Relaxed structures: amorphous Si58B42 oxynitride with 47% N

A learned potential made each cell by melting and quenching, and DFT then relaxed it at 0 K.

A cell of the glass, with its volume free (B17N27O31Si23), relaxed in r2SCAN+rVV10:
98
Lattice="10.6965 0 0 0 10.6965 0 0 0 10.6965" pbc="T T T"
Si 7.995 6.376 0.135
N 7.345 2.63 0.219
Si 10.337 1.727 0.252
N 2.313 2.206 0.349
B 2.498 3.636 0.433
O 8.817 5.02 0.41
O 4.827 7.567 0.449
O 7.735 9.518 0.46
Si 3.975 8.956 0.639
N 5.126 10.25 0.56
N 0.287 8.854 0.729
B 9.854 8.013 0.945
N 0.648 0.624 1.136
Si 8.484 3.607 1.061
O 9.902 2.864 1.324
O 5.099 5.192 1.34
O 7.111 6.751 1.437
B 1.907 1.296 1.476
Si 6.602 10.146 1.491
Si 6.545 2.409 1.733
N 2.608 4.277 1.731
Si 5.512 6.71 1.671
B 0.548 9.961 1.672
O 4.952 2.654 1.774
O 3.087 8.59 1.964
O 6.912 0.902 2.146
Si 4.247 4.072 2.137
O 0.461 6.087 2.166
O 9.437 7.656 2.217
N 7.549 3.619 2.537
O 2.567 0.955 2.656
B 9.925 6.472 2.66
Si 1.677 5.23 2.8
O 6.517 9.256 2.775
O 0.814 9.794 3.014
N 5.119 7.365 3.221
Si 3.448 7.87 3.405
O 9.18 5.671 3.485
B 6.324 8.224 3.641
N 2.717 6.284 3.728
O 0.969 4.146 3.778
N 4.343 4.3 3.775
Si 8.173 4.474 3.898
Si 1.998 10.596 3.855
B 3.649 5.388 4.441
N 3.039 9.266 4.43
N 7.126 8.01 4.74
B 9.163 2.07 4.806
N 9.256 3.442 4.814
N 9.335 0.805 4.867
N 6.934 5.102 4.943
Si 5.417 4.274 5.083
Si 0.2 3.924 5.161
N 1.446 0.811 5.253
O 5.774 2.775 5.531
Si 6.841 6.697 5.592
N 4.205 5.272 5.804
B 3.266 8.966 5.823
Si 10.557 0.322 5.9
B 2.143 1.955 5.974
B 4.968 1.834 6.079
O 3.552 7.66 6.096
O 0.29 5.192 6.21
N 1.338 3.147 6.25
O 10.442 9.384 6.254
N 3.542 1.787 6.424
O 5.576 0.69 6.605
B 1.323 4.518 6.896
Si 4.369 6.529 6.904
O 3.281 9.8 6.9
N 6.088 6.768 7.08
Si 4.129 0.405 7.323
N 10.244 0.669 7.599
O 2.047 5.207 7.797
Si 10.107 9.645 7.844
O 8.663 9.297 8.503
N 4.204 6.466 8.623
O 0.537 8.857 8.692
B 10.109 1.446 8.776
Si 5.892 7.042 8.771
N 4.286 0.293 9.017
O 1.99 0.642 9.045
O 6.255 8.603 9.087
Si 2.705 5.776 9.184
N 0.392 2.313 9.476
Si 7.459 9.646 9.514
B 3.001 10.516 9.452
N 6.732 0.536 9.552
O 6.979 6.16 9.591
B 1.674 1.768 9.75
B 5.35 0.208 9.946
N 9.103 1.196 9.865
O 1.75 6.873 9.943
O 2.786 4.384 10.016
B 7.68 1.491 10.052
Si 1.284 8.454 10.063
N 2.776 9.326 10.184
O 9.202 7.432 10.563

A cell of the glass, with its volume free (B17N27O31Si23), relaxed in r2SCAN+rVV10:
98
Lattice="10.4378 0 0 0 10.4378 0 0 0 10.4378" pbc="T T T"
B 4.269 1.61 0.079
Si 9.088 1.883 0.153
B 2.871 7.771 0.227
O 2.183 4.847 0.325
N 4.854 5.325 0.361
O 9.348 0.295 0.454
N 3.777 2.695 0.701
O 7.043 8.355 0.736
Si 0.936 5.804 0.847
N 1.643 7.384 1.048
O 6.764 0.521 1.27
N 3.886 7.454 1.28
B 4.653 6.26 1.49
B 9.854 10.124 1.55
N 9.071 2.708 1.64
B 2.664 7.756 2.04
N 1.432 2.573 2.099
Si 7.811 8.369 2.102
N 9.39 8.909 2.187
N 0.53 0.077 2.369
B 1.444 1.156 2.414
Si 3.238 2.536 2.442
Si 0.019 3.449 2.364
N 0.386 5.152 2.377
Si 6.227 0.566 2.767
N 2.79 0.932 2.844
N 5.14 5.88 2.838
O 7.413 6.977 2.849
O 5.193 2.006 2.868
O 2.5 8.671 3.048
B 8.595 2.409 3.067
O 4.909 9.997 3.116
O 7.07 9.479 3.196
Si 0.281 9.073 3.363
N 7.352 1.76 3.525
N 3.578 3.877 3.488
B 4.894 4.618 3.46
B 6.196 6.714 3.45
B 6.239 2.667 3.583
Si 3.384 10.009 3.571
O 0.294 7.479 3.74
N 9.615 3.005 3.884
Si 0.546 5.939 3.939
N 6.056 3.963 4.109
O 2.096 5.773 4.525
N 5.951 7.419 4.687
Si 2.592 4.251 4.85
Si 6.773 8.919 4.759
B 10.293 3.729 4.892
N 10.014 5.163 5.118
N 0.507 9.584 5.065
O 8.305 9.031 5.151
N 3.092 9.933 5.256
N 1.187 3.324 5.39
O 5.845 9.919 5.626
Si 6.307 4.542 5.692
B 5.062 6.96 5.785
B 1.757 9.679 5.815
O 7.619 5.416 5.932
Si 9.644 8.975 6.015
N 4.981 5.592 6.09
Si 4.394 9.501 6.275
Si 9.12 5.809 6.43
O 3.186 3.954 6.452
O 4.38 7.891 6.517
N 9.645 7.417 6.738
O 5.834 3.438 6.828
Si 1.667 3.48 7.049
O 1.732 9.428 7.178
Si 4.757 4.522 7.518
O 9.39 9.741 7.455
O 4.304 10.148 7.733
O 1.523 2.092 7.846
O 1.135 4.65 8.043
N 9.153 5.125 8.02
Si 9.404 8.283 8.26
O 5.802 5.323 8.555
O 3.775 3.914 8.74
B 10.42 5.033 8.7
Si 1.565 9.353 8.787
B 0.862 1.604 8.949
N 8.139 7.587 9.12
O 0.342 8.365 9.147
Si 4.506 9.425 9.172
O 5.608 8.275 9.325
O 7.294 9.871 9.289
O 1.304 0.396 9.414
Si 8.546 5.951 9.461
O 10.293 2.322 9.555
N 2.973 8.715 9.593
B 7.031 8.491 9.727
O 7.633 1.966 9.808
B 6.004 5.359 9.898
N 4.924 0.575 9.979
Si 6.72 0.653 10.121
N 10.194 5.574 10.055
Si 3.61 4.272 10.321
O 7.307 5.385 10.361

A cell of the glass, with its volume free (B17N29O32Si25), relaxed in r2SCAN+rVV10:
103
Lattice="11.1147 0 0 0 11.1147 0 0 0 11.1147" pbc="T T T"
Si 3.456 6.628 0.235
O 9.007 8.913 0.243
N 6.411 9.659 0.329
Si 6.622 3.77 0.44
Si 2.167 3.886 0.439
N 0.298 7.715 0.671
B 1.536 8.443 0.945
O 7.344 2.516 1.18
Si 7.453 6.528 1.382
Si 9.936 8.142 1.366
N 6.777 4.989 1.6
O 4.078 6.495 1.723
N 2.663 3.336 1.865
N 9.063 6.737 1.952
O 1.678 9.337 1.97
Si 6.249 9.168 2.065
N 6.289 7.488 2.224
B 2.986 2.137 2.353
B 5.164 6.601 2.532
O 0.4 0.46 2.613
O 4.769 9.632 2.555
Si 7.013 2.043 2.686
N 10.181 9.224 2.721
N 6.066 0.658 2.757
N 3.276 0.986 2.907
N 7.64 9.786 2.943
Si 0.623 9.977 3.049
B 7.35 0.045 3.053
O 10.854 2.815 3.124
Si 4.552 0.009 3.23
O 8.286 1.104 3.212
Si 6.617 4.776 3.31
B 0.128 1.503 3.456
Si 9.36 6.097 3.541
B 9.018 9.625 3.492
O 6.417 3.211 3.63
O 5.331 5.728 3.624
O 8.061 5.173 3.927
N 10.842 5.284 3.866
B 10.789 3.802 4.116
O 9.265 7.342 4.534
N 1.236 9.814 4.695
N 0.225 1.224 4.858
O 4.568 10.764 4.854
O 1.928 5.288 5.025
B 0.587 5.566 5.012
N 9.178 9.956 4.953
O 7.001 0.382 5.489
N 10.658 3.459 5.505
Si 1.321 0.205 5.594
B 10.428 2.057 5.587
Si 9.217 8.401 5.726
Si 8.556 0.128 5.915
Si 5.514 0.123 6.048
O 9.312 1.525 6.137
O 0.031 5.714 6.344
Si 0.953 9.06 6.309
O 3.71 3.577 6.352
Si 2.54 4.686 6.447
N 7.759 8.143 6.604
N 10.645 8.174 6.645
N 2.387 1.073 6.677
O 2.3 8.182 6.722
O 5.034 1.431 6.803
B 11.112 4.13 6.795
N 0.8 10.544 7.1
Si 3.621 2.144 7.157
O 1.352 3.882 7.181
O 3.12 5.96 7.276
N 5.664 9.95 7.258
B 3.123 7.31 7.356
O 8.367 10.691 7.457
Si 7.346 9.474 7.606
B 1.535 0.482 7.732
O 7.921 4.076 7.684
Si 10.735 6.789 7.679
B 4.901 8.944 7.706
O 10.253 4.041 7.885
B 9.097 4.736 7.869
N 9.113 6.186 8.007
Si 7.662 7.077 7.991
N 4.334 7.803 8.123
N 6.276 6.066 8.383
O 5.719 3.195 8.613
Si 6.751 4.409 8.73
N 3.446 2.245 8.904
B 5.086 6.702 8.943
N 0.635 6.823 8.942
O 1.316 1.042 8.959
N 7.418 8.547 8.997
B 2.121 2.038 9.45
Si 4.952 2.279 9.747
N 5.536 0.76 10.199
O 7.388 4.285 10.233
O 4.59 6.369 10.159
O 1.648 2.807 10.485
Si 1.146 6.897 10.479
Si 7.576 8.616 10.661
B 5.933 10.835 10.849
O 7.35 7.031 10.971
O 5.113 3.274 11.087
N 2.149 5.488 11.095
N 2.504 7.988 11.057

A cell of the glass, with its volume free (B17N27O31Si23), relaxed in r2SCAN+rVV10:
98
Lattice="10.5709 0 0 0 10.5709 0 0 0 10.5709" pbc="T T T"
N 4.744 1.497 0.028
Si 1.269 3.145 0.014
O 1.59 6.226 0.293
Si 9.028 1.929 0.585
N 6.571 0.051 0.786
Si 8.252 7.163 0.838
Si 4.846 10.551 0.822
N 9.722 6.243 0.897
N 8.666 8.831 0.898
O 8.203 3.467 1.054
N 3.279 7.67 1.217
B 2.12 6.873 1.404
N 1.193 3.882 1.635
Si 7.912 10.124 1.774
Si 0.231 5.444 2.025
N 8.705 1.097 2.148
N 7.152 7.017 2.103
N 4.038 10.32 2.248
O 1.896 1.637 2.612
N 1.349 6.673 2.602
Si 3.592 8.699 2.551
B 1.489 2.969 2.743
Si 2.697 0.338 3.213
B 6.892 6.103 3.182
B 7.498 7.917 3.232
O 9.855 4.939 3.275
N 2.113 9.257 3.303
N 7.596 9.319 3.312
O 6.061 5.078 3.368
B 8.591 1.635 3.491
O 4.532 7.946 3.66
B 10.176 3.735 3.843
O 9.297 2.732 3.921
Si 1.415 7.801 3.9
O 5.04 2.608 4.099
N 1.074 3.468 4.104
N 7.531 6.928 4.286
O 7.816 1.033 4.479
O 3.342 0.853 4.627
O 10.535 8.056 4.585
B 5.783 4.91 4.737
B 4.411 1.637 4.883
Si 7.599 10.036 4.885
O 2.462 7.211 5.031
Si 4.086 7.218 5.065
B 1.829 3.72 5.225
B 5.791 2.812 5.336
B 8.276 6.381 5.274
N 4.929 5.786 5.43
N 6.557 3.96 5.552
O 6.24 9.733 5.719
O 0.859 10.318 5.761
Si 10.444 8.992 5.908
N 5.19 1.761 6.101
N 8.814 9.578 6.053
N 8.726 5.602 6.197
N 2.555 3.969 6.282
N 4.871 7.822 6.499
B 5.188 9.233 6.48
B 5.416 6.475 6.679
Si 7.435 4.742 6.833
O 4.319 10.1 7.078
Si 1.05 0.403 7.249
O 1.294 1.947 7.194
O 0.575 8.205 7.158
Si 4.775 1.034 7.547
O 8.136 1.366 7.464
Si 8.703 10.413 7.566
Si 2.404 3.04 7.675
N 6.288 5.821 7.652
O 7.985 3.666 7.906
O 10.222 0.15 7.993
B 7.949 2.396 8.323
O 1.99 10.122 8.258
N 3.687 2.095 8.395
O 6.017 0.641 8.516
Si 1.387 8.626 8.534
B 0.804 4.926 8.722
N 10.524 5.889 8.738
O 8.274 9.472 8.811
N 1.665 3.904 9.021
O 2.705 7.79 9.01
Si 6.341 6.014 9.369
B 3.598 1.889 9.84
N 7.62 2.258 9.793
O 4.96 6.74 9.819
N 0.212 8.466 9.804
O 7.603 6.864 9.936
Si 6.331 1.123 10.028
O 6.528 4.548 10.127
Si 0.156 6.747 10.15
Si 9.386 9.47 10.069
Si 3.863 7.879 10.162
O 4.459 9.38 10.291
O 9.478 0.454 10.473
O 2.414 2.003 10.543
O 10.311 2.684 10.459
B 7.403 3.6 10.553

A cell of the glass, with its volume free (B17N27O31Si23), relaxed in r2SCAN+rVV10:
98
Lattice="10.4894 0 0 0 10.4894 0 0 0 10.4894" pbc="T T T"
N 4.439 8.864 0.348
N 9.78 8.674 0.543
N 2.281 3.464 0.722
N 5.951 5.646 0.703
Si 7.306 6.745 0.733
N 2.07 0.584 1.038
Si 10.028 6.976 0.959
O 6.109 2.994 1.115
O 9.639 3.693 1.113
O 6.851 8.213 1.249
Si 2.054 2.204 1.725
N 8.607 6.26 1.703
Si 5.346 8.566 1.744
B 5.083 5.791 1.87
B 2.071 10.009 1.982
Si 9.713 9.602 2.071
O 3.921 1.911 2.442
Si 5.139 3.146 2.419
O 4.52 4.641 2.415
N 0.403 6.857 2.449
N 0.925 9.283 2.476
O 5.595 10.015 2.536
N 4.894 7.062 2.596
N 9.518 0.659 2.714
Si 9.897 3.422 2.685
O 3.178 9.794 2.74
N 0.815 2.421 2.864
Si 4.334 0.382 3.095
B 0.982 7.926 3.13
O 8.787 8.714 3.071
Si 9.471 6.149 3.204
N 8.473 2.81 3.346
B 0.317 1.178 3.452
B 8.511 1.386 3.502
O 10.046 4.729 3.635
O 5.84 2.784 3.783
B 1.107 9.689 4.116
Si 4.523 6.809 4.272
O 3.143 5.914 4.418
B 8.782 8.282 4.374
N 0.929 0.474 4.473
O 8.832 6.916 4.496
N 1.244 8.304 4.485
Si 7.27 2.927 4.637
O 4.371 0.463 4.694
N 7.705 1.148 4.692
O 4.115 8.252 4.901
O 2.711 3.57 5.072
O 5.641 6.005 5.099
B 2.961 4.885 5.235
O 8.782 9.142 5.438
O 6.326 9.324 5.374
Si 4.765 9.602 5.505
Si 7.608 10.277 5.644
N 7.104 4.089 5.804
B 1.14 7.886 5.847
B 6.4 5.259 6.061
O 0.402 6.805 6.2
Si 2.572 3.185 6.717
O 2.982 5.025 6.692
O 1.056 2.578 6.821
N 1.731 8.664 6.909
O 4.279 9.795 7.028
O 3.973 2.367 7.066
O 7.448 0.24 7.193
N 6.387 6.017 7.446
B 2.859 6.113 7.633
Si 3.23 8.771 7.695
O 9.257 5.788 7.784
Si 0.124 6.676 7.825
N 3.924 7.114 7.762
B 5.419 7.03 7.899
B 8.412 0.112 8.135
O 9.476 1.002 8.066
Si 0.193 2.069 8.162
O 1.659 6.155 8.277
B 1.175 8.884 8.25
Si 7.779 5.782 8.474
O 2.781 3.607 8.629
N 10.438 8.228 8.606
Si 4.157 2.595 8.687
N 5.899 8.239 8.686
N 2.314 9.432 9.031
N 0.031 3.553 9.074
B 7.346 8.39 9.076
N 8.296 9.476 9.059
N 1.372 1.522 9.216
O 5.357 3.529 9.214
O 3.948 1.227 9.538
N 7.854 4.45 9.639
N 7.845 7.112 9.601
B 9.504 8.779 9.612
Si 2.48 0.441 9.835
Si 1.595 3.175 9.762
B 5.107 8.6 9.761
Si 9.53 4.376 10.156
O 10.325 5.879 10.267
Si 6.328 4.107 10.411

A cell of the glass, with its volume free (B17N29O32Si25), relaxed in r2SCAN+rVV10:
103
Lattice="10.6934 0 0 0 10.6934 0 0 0 10.6934" pbc="T T T"
B 10.09 10.583 0.09
B 9.61 8.253 0.341
N 3.002 9.273 0.371
O 4.193 0.839 0.507
Si 1.234 6.347 0.59
Si 7.108 0.952 0.714
Si 4.557 2.403 0.837
N 0.193 7.713 0.836
N 2.792 6.851 1.102
O 8.476 7.921 1.119
B 9.662 1.931 1.175
N 6.179 2.299 1.226
B 2.599 8.258 1.256
O 6.651 10.217 1.381
O 10.549 10.238 1.391
O 0.81 5.059 1.461
Si 3.453 10.49 1.536
N 8.405 1.588 1.742
O 10.629 2.665 1.814
O 4.202 5.055 1.861
B 3.661 6.286 2.107
Si 0.38 8.852 2.166
O 2.376 0.735 2.323
N 3.727 2.767 2.275
Si 0.016 4.121 2.54
O 9.191 4.688 2.626
N 2.02 8.746 2.609
Si 7.042 2.214 2.707
B 3.948 4.074 2.801
Si 8.29 7.799 2.755
N 4.433 9.716 2.862
Si 6.145 10.071 2.937
B 2.882 1.838 2.978
N 9.888 8.375 3.349
O 6.995 3.62 3.485
N 3.819 6.863 3.453
O 6.473 0.897 3.577
N 7.029 8.74 3.587
Si 3.4 8.546 3.688
N 7.774 6.398 3.838
Si 8.169 4.7 3.892
N 0.57 4.026 4.139
N 3.715 4.393 4.171
N 2.609 2.078 4.35
B 3.251 5.756 4.296
B 9.906 8.241 4.758
Si 7.28 7.652 4.948
Si 1.127 2.637 4.952
B 3.338 3.219 5.014
N 2.043 6.012 5.036
O 8.648 3.938 5.288
B 1.026 4.909 5.41
O 0.006 1.53 5.47
O 8.775 8.171 5.507
N 3.116 8.605 5.458
O 0.319 7.995 5.613
Si 1.965 7.441 5.86
N 1.794 3.757 6.137
O 4.357 0.085 6.346
N 3.996 2.95 6.34
N 10.457 5.458 6.308
N 6.455 7.396 6.406
O 1.781 10.657 6.354
Si 3.095 9.834 6.715
Si 0.382 0.594 6.768
Si 9.213 4.399 6.77
B 2.943 3.701 7.026
Si 10.568 6.954 7.039
Si 4.517 1.533 7.101
O 7.903 5.137 7.323
O 10.185 10.026 7.254
N 1.494 7.15 7.48
O 6.075 1.444 7.557
Si 6.676 6.067 7.551
O 5.342 5.222 7.784
Si 6.6 8.373 7.872
N 7.637 9.675 7.927
O 8.671 1.339 7.98
O 9.521 7.638 8.039
N 0.623 1.613 8.081
O 9.627 3.58 8.161
Si 7.259 0.631 8.276
N 3.141 4.392 8.33
B 4.119 5.494 8.304
Si 9.271 9.242 8.342
O 3.455 1.399 8.353
O 5.165 8.799 8.401
N 2.942 9.226 8.404
B 3.964 8.177 8.553
B 2.102 6.623 8.653
N 3.596 6.791 8.692
Si 9.858 2.078 8.822
O 6.977 7.075 8.805
Si 1.987 1.508 9.059
B 3.177 3.602 9.547
O 1.291 6.141 9.662
B 2.598 9.738 9.71
O 7.022 0.752 9.848
O 1.785 0.135 9.863
O 2.07 2.855 9.949
N 9.609 9.403 10.033
O 4.321 3.443 10.283
N 9.915 1.356 10.469
